Relaxed surfaces of CsAlS2 (C2/c)

Miller indices refer to the conventional cell with roughly a = 10.6 Å, b = 10.6 Å, c = 16.3 Å, beta = 99.4°. A slab's termination, or an adsorbate's site, needn't be the most stable one. Unless it was free, the lattice is the bulk crystal's, which may come from another functional.

A (001) slab (8 Al, 8 Cs and 16 S atoms), relaxed in r2SCAN:
32
Lattice="7.5249 0 0 0.0001 7.5249 0 0 0 29.6075" pbc="T T F"
S 6.584 1.882 8.168
S 6.584 5.644 8.274
Cs 2.818 1.882 8.462
Cs 2.818 5.644 8.639
Al 6.582 0.041 9.514
Al 6.583 3.722 9.514
S 0.924 0.019 10.803
S 4.714 0.019 10.798
S 0.924 3.745 10.803
S 4.714 3.745 10.798
Al 0.903 1.882 12.056
Al 4.734 1.882 12.051
Cs 2.823 5.644 13.144
Cs 6.577 5.644 13.187
S 2.821 1.882 13.336
S 6.578 1.882 13.418
S 0.947 5.643 16.189
S 4.704 5.643 16.272
Cs 0.948 1.881 16.421
Cs 4.702 1.881 16.463
Al 2.791 5.643 17.556
Al 6.622 5.643 17.552
S 2.811 3.78 18.809
S 6.601 3.78 18.804
S 2.811 7.506 18.809
S 6.601 7.506 18.804
Al 0.942 3.802 20.093
Al 0.943 7.483 20.093
Cs 4.707 1.88 20.968
Cs 4.707 5.643 21.146
S 0.941 1.88 21.333
S 0.941 5.643 21.44
